Relaxed structures: GaAs0.1875P0.8125/GaAs on GaAs0.1875P0.8125(001)

Each layer is strained to the substrate's lattice, and an alloy is one quasirandom cell.

Bulk GaAs, strained in its (001) plane (GaAs), relaxed in r2SCAN+rVV10:
{"group": "I-4m2", "cell": {"a": 3.872, "c": 5.804}, "sites": [["As", "2d", 0, 0.5, 0.75], ["Ga", "2a", 0, 0, 0]]}

A superlattice of the two layers (29 As, 48 Ga and 19 P atoms), relaxed in r2SCAN:
96
Lattice="7.7442 0 0 0 7.7442 0 0 0 33.8361" pbc="T T T"
Ga 7.699 0 0.686
Ga 0.003 3.873 0.72
Ga 3.87 3.886 0.703
Ga 3.917 7.731 0.667
P 1.945 3.883 2.074
P 5.8 3.882 2.053
As 1.945 7.735 2.07
P 5.799 7.734 2.072
Ga 5.766 1.949 3.396
Ga 1.983 1.978 3.447
Ga 5.806 5.794 3.437
Ga 1.938 5.768 3.488
P 3.89 1.952 4.816
As 7.73 1.951 4.812
P 3.888 5.793 4.817
P 7.728 5.791 4.817
Ga 3.916 7.743 6.147
Ga 3.882 3.874 6.195
Ga 7.735 3.912 6.231
Ga 7.701 7.702 6.183
P 1.944 3.879 7.563
P 5.801 3.879 7.563
As 1.944 7.739 7.561
P 5.801 7.738 7.563
Ga 5.808 1.946 8.909
Ga 5.801 5.799 8.917
Ga 1.936 1.979 8.956
Ga 1.943 5.766 8.963
P 3.887 1.952 10.287
P 7.729 1.952 10.286
P 3.887 5.793 10.285
P 7.729 5.793 10.286
Ga 7.702 0.001 11.615
Ga 3.913 7.737 11.606
Ga 3.886 3.881 11.658
Ga 7.731 3.872 11.666
P 1.943 3.881 13.006
P 5.802 3.879 13.026
As 1.941 7.737 13.007
P 5.801 7.736 13.006
Ga 5.765 1.933 14.35
Ga 1.981 1.981 14.382
Ga 1.937 5.765 14.421
Ga 5.807 5.81 14.388
P 3.881 1.943 15.761
As 7.737 1.942 15.763
P 3.879 5.802 15.759
P 7.736 5.801 15.762
Ga 3.884 3.875 17.121
Ga 0.001 7.7 17.147
Ga 3.871 7.741 17.108
Ga 7.731 3.915 17.162
As 1.946 3.88 18.579
As 5.797 3.881 18.601
As 1.947 7.735 18.58
As 5.798 7.735 18.58
Ga 1.937 1.936 20.022
Ga 5.806 1.931 20.028
Ga 1.948 5.807 20.039
Ga 5.796 5.813 20.046
As 0.001 1.935 21.476
As 3.87 1.935 21.479
As 0.002 5.809 21.479
As 3.87 5.809 21.5
Ga 0.001 0.001 22.93
Ga 3.871 0.005 22.938
Ga 0 3.871 22.929
Ga 3.872 3.867 22.937
As 1.934 0.001 24.384
As 5.81 0.001 24.383
As 1.934 3.871 24.384
As 5.81 3.871 24.384
Ga 1.935 1.935 25.833
Ga 5.809 1.936 25.835
Ga 1.936 5.809 25.832
Ga 5.809 5.808 25.834
As 0.001 1.934 27.282
As 3.871 1.934 27.283
As 0.001 5.81 27.283
As 3.871 5.81 27.283
Ga 0 0.001 28.735
Ga 3.873 0 28.737
Ga 0.005 3.87 28.727
Ga 3.867 3.872 28.73
As 1.934 0.002 30.187
As 5.81 0.002 30.188
As 1.934 3.87 30.187
As 5.81 3.869 30.165
Ga 1.936 1.935 31.643
Ga 5.808 1.948 31.629
Ga 1.93 5.809 31.634
Ga 5.814 5.795 31.62
As 3.879 1.946 33.085
As 7.737 1.945 33.087
As 3.879 5.799 33.06
As 7.737 5.799 33.084
